Relaxed point defects in AgCd2AlSe4 (I-42m)

Each is one defect in a periodic cell, named by the atoms that it adds and removes. Nearby atoms may have rearranged, and its site needn't be the most stable one. Unless it was free, the lattice is the bulk crystal's, which may come from another functional.

One Ag vacancy (Ag11Al12Cd24Se48, charge -1), relaxed in r2SCAN+rVV10:
95
Lattice="-9.0752 -9.0752 -5.745 9.0752 -9.0752 -5.745 6.0501 -6.0501 11.49" pbc="T T T"
Se -1.528 -16.619 -10.332
Cd -0.049 -15.19 -8.714
Se 1.402 -16.751 -7.113
Se -1.378 -13.527 -7.11
Se 4.652 -13.494 -7.076
Ag -3.018 -15.13 -5.762
Ag 3.018 -15.141 -5.77
Al 0 -12.117 -5.762
Al 6.074 -12.078 -5.768
Ag -3.036 -9.077 -5.742
Ag 3.041 -9.07 -5.741
Se 4.642 -16.75 -4.41
Se 1.401 -13.513 -4.416
Se 7.441 -13.507 -4.401
Se -1.401 -10.716 -4.418
Se 4.651 -10.706 -4.404
Se 1.401 -7.452 -4.405
Se -4.651 -7.445 -4.408
Cd 9.134 -12.042 -2.965
Cd -6.114 -9.131 -2.963
Cd 6.122 -9.022 -2.964
Cd 3.021 -18.158 -2.868
Cd -0.007 -15.127 -2.868
Cd 6.05 -15.126 -2.862
Cd -3.034 -12.105 -2.861
Cd 3.029 -12.101 -2.88
Cd -0.006 -9.084 -2.871
Cd -3.033 -6.051 -2.873
Cd 3.032 -6.045 -2.862
Se -4.453 -10.465 -1.356
Se 7.681 -10.478 -1.369
Se 4.452 -7.699 -1.363
Se 4.415 -19.773 -1.334
Se 1.621 -16.523 -1.325
Se 7.687 -16.525 -1.323
Se -1.629 -13.731 -1.318
Se 4.412 -13.729 -1.319
Se 1.622 -10.485 -1.325
Se -1.631 -7.688 -1.325
Se 1.632 -4.429 -1.329
Al 3.049 -21.197 0.034
Ag 6.049 -18.16 -0.001
Ag -0.01 -18.129 0.03
Al 3.011 -15.122 0.025
Al 9.096 -15.112 0.002
Ag -6.035 -12.111 0.009
Ag -0.007 -12.101 0.021
Ag 6.069 -12.091 -0.026
Al -3.043 -9.093 0.001
Al 3.042 -9.077 -0.012
Al 9.079 -9.078 -0.034
Ag -0.005 -6.045 0
Al 3.005 -3.007 0.034
Se 1.535 -1.536 1.162
Se 1.627 -19.775 1.335
Se 7.684 -19.772 1.335
Se 4.431 -16.523 1.342
Se 7.677 -13.715 1.331
Se 4.437 -10.482 1.331
Se 10.473 -10.472 1.321
Se 1.636 -7.679 1.328
Se 7.681 -7.68 1.324
Se 4.432 -4.435 1.333
Se 10.5 -16.492 1.361
Se 1.6 -13.737 1.37
Se -1.658 -10.498 1.357
Cd 3.021 -18.152 2.885
Cd 9.084 -18.151 2.86
Cd 6.056 -15.114 2.881
Cd 3.019 -12.095 2.875
Cd 9.085 -12.095 2.881
Cd -0.007 -9.082 2.859
Cd 6.055 -9.069 2.876
Cd 3.026 -6.046 2.885
Cd 12.169 -15.179 2.973
Cd -0.067 -15.069 2.971
Cd -2.979 -12.167 2.969
Se 1.398 -16.757 4.412
Se 7.457 -16.749 4.415
Se 4.651 -13.487 4.426
Se 10.703 -13.491 4.411
Se 1.4 -10.691 4.414
Se 7.454 -10.691 4.424
Se 4.654 -7.451 4.426
Se 1.392 -4.623 4.392
Se -1.495 -13.59 4.588
Al -0.023 -12.121 5.716
Al 6.048 -12.081 5.77
Ag 3.023 -9.072 5.769
Al 6.048 -6.052 5.784
Se 4.666 -10.674 7.119
Se 7.447 -7.449 7.122
Se 4.645 -4.648 7.111
Cd 5.996 -9.01 8.725
Se 4.519 -7.579 10.342

Ag in place of one Cd atom (Ag13Al12Cd23Se48, charge -1), relaxed in r2SCAN+rVV10:
96
Lattice="-9.0752 -9.0752 -5.745 9.0752 -9.0752 -5.745 6.0501 -6.0501 11.49" pbc="T T T"
Se -1.604 -16.508 -10.157
Ag 0.008 -15.12 -8.624
Se 1.387 -16.726 -7.075
Se -1.376 -13.516 -7.077
Se 4.638 -13.497 -7.074
Al 0.041 -18.142 -5.764
Ag -2.993 -15.105 -5.759
Ag 3.009 -15.141 -5.752
Al -0.033 -12.103 -5.763
Al 6.043 -12.099 -5.75
Al -6.049 -12.087 -5.74
Ag 3.026 -9.085 -5.744
Se -1.389 -16.759 -4.418
Se 4.655 -16.75 -4.404
Se 1.395 -13.487 -4.417
Se 7.455 -13.492 -4.411
Se -7.448 -10.68 -4.42
Se -1.399 -10.677 -4.402
Se 4.657 -10.7 -4.402
Se -4.655 -7.452 -4.417
Se 1.408 -7.446 -4.405
Cd 3.028 -18.163 -2.871
Cd 0.007 -15.125 -2.894
Cd 6.054 -15.118 -2.872
Cd -3.021 -12.092 -2.88
Cd 3.022 -12.103 -2.882
Cd 9.08 -12.075 -2.878
Cd 0.001 -9.067 -2.864
Cd 6.089 -9.039 -2.907
Cd -3.047 -6.048 -2.874
Cd 3.052 -6.047 -2.874
Cd -6.088 -9.035 -2.839
Se 4.416 -19.78 -1.327
Se 1.626 -16.522 -1.339
Se 7.678 -16.519 -1.334
Se -1.62 -13.726 -1.342
Se 4.427 -13.718 -1.331
Se -4.421 -10.47 -1.341
Se 1.631 -10.471 -1.33
Se 7.677 -10.466 -1.333
Se -1.627 -7.662 -1.328
Se 4.443 -7.674 -1.329
Se 1.635 -4.424 -1.337
Ag 6.037 -24.167 0.002
Ag 0.017 -18.156 0.006
Ag 6.062 -18.164 0.01
Al -3.018 -15.123 -0.001
Al 3.032 -15.13 0
Al 9.083 -15.124 0
Ag -6.041 -12.095 0
Ag 0.003 -12.102 -0.008
Ag 6.065 -12.092 -0.013
Al -3.024 -9.076 0.002
Al 3.037 -9.067 -0.005
Ag 0.005 -6.038 -0.002
Se 1.638 -19.77 1.33
Se 7.66 -19.784 1.322
Se -1.616 -16.526 1.33
Se 4.421 -16.535 1.331
Se 10.476 -16.522 1.341
Se -4.418 -13.723 1.336
Se 1.629 -13.723 1.326
Se 7.667 -13.731 1.329
Se -1.62 -10.48 1.334
Se 4.436 -10.474 1.328
Se 10.476 -10.493 1.345
Se 1.627 -7.672 1.331
Se 4.426 -4.424 1.333
Cd 9.039 -18.187 2.841
Cd 3.064 -18.187 2.911
Cd 0.004 -15.116 2.879
Cd 6.056 -15.148 2.872
Cd 12.098 -15.122 2.878
Cd -3.026 -12.095 2.893
Cd 3.036 -12.1 2.866
Cd 9.07 -12.108 2.873
Cd 0.002 -9.074 2.876
Cd 6.068 -9.072 2.864
Cd 3.026 -6.044 2.874
Se 1.402 -16.752 4.403
Se 7.459 -16.753 4.417
Se -1.384 -13.488 4.411
Se 4.658 -13.506 4.408
Se 10.685 -13.506 4.407
Se 1.424 -10.693 4.396
Se 7.451 -10.699 4.418
Se 4.657 -7.45 4.408
Se 1.401 -4.639 4.409
Ag 3.014 -15.12 5.746
Al 6.051 -12.102 5.749
Ag 3.026 -9.063 5.746
Al -0.002 -12.06 5.759
Al 12.111 -12.137 5.762
Se 4.647 -10.7 7.08
Cd 6.053 -9.075 8.619
Se 4.429 -7.676 10.155
